Relaxed point defects in TiN (Fm-3m)

Each is one defect in a periodic cell, named by the atoms that it adds and removes. Nearby atoms may have rearranged, and its site needn't be the most stable one. Unless it was free, the lattice is the bulk crystal's, which may come from another functional.

Mo in place of one Ti atom (MoN36Ti35), relaxed in r2SCAN:
72
Lattice="0 -4.2324 8.4648 8.4648 0 4.2324 -4.2324 8.4648 0" pbc="T T T"
Mo 0 0 0
N -2.116 4.232 0
Ti 2.101 -0.003 2.099
N 4.232 0 2.116
Ti -0.012 2.111 2.108
N 2.112 2.111 2.115
Ti -2.108 4.24 2.113
N 0.003 4.23 2.116
Ti 2.116 4.232 2.116
N -2.121 6.353 2.112
Ti -0.007 6.352 2.125
N -0.002 0.003 2.171
N 0 -2.116 4.232
N 2.117 -0.001 4.23
Ti 4.199 0.013 4.242
N 6.294 -0.002 4.235
Ti -2.116 2.116 4.232
N -0.003 2.118 4.23
Ti 2.104 2.115 4.223
N 4.234 2.117 4.231
Ti 6.366 2.101 4.229
N -2.117 4.23 4.235
Ti 0.006 4.227 4.238
N 2.115 4.235 4.23
Ti 4.223 4.199 4.246
Ti -2.12 6.34 4.225
N 0.002 6.349 4.235
N 4.23 6.294 4.23
Ti 2.122 6.357 4.22
Ti 0.013 0.009 4.266
Ti 4.232 -2.116 6.349
N -0.001 -0.002 6.348
Ti 6.357 -0.012 6.343
Ti -0.009 2.128 6.35
N 2.116 2.116 6.349
Ti 4.242 2.104 6.347
N 6.35 2.112 6.343
N -0.002 4.235 6.347
Ti 2.118 4.242 6.337
N 4.234 4.234 6.349
N 2.121 6.35 6.344
Ti 4.236 6.366 6.334
Ti -0.003 -2.133 6.363
N 2.111 -2.117 6.353
Ti 2.115 -0.009 6.361
N 4.235 -0.003 6.35
N -2.117 2.12 6.354
Ti -2.125 4.244 6.354
Ti 4.219 4.223 8.431
N 0.003 -2.062 8.467
Ti 2.111 -2.125 8.477
N 4.23 -2.117 8.462
Ti 6.352 -2.108 8.472
Ti 0.009 0.034 8.451
N 2.118 -0.002 8.468
Ti 4.227 0.006 8.459
N 6.349 0.003 8.463
Ti -2.133 2.131 8.468
N -0.002 2.115 8.466
Ti 2.128 2.118 8.474
N 4.235 2.115 8.467
N -2.062 4.235 8.462
Ti 0.034 4.219 8.456
N 2.115 4.234 8.467
N 4.235 4.23 10.527
Ti 4.24 -2.12 10.573
N 6.353 -2.121 10.586
N 4.23 0.002 10.581
Ti 6.34 -0.007 10.585
N 2.12 2.121 10.582
Ti 4.244 2.122 10.59
Ti 2.131 4.236 10.598
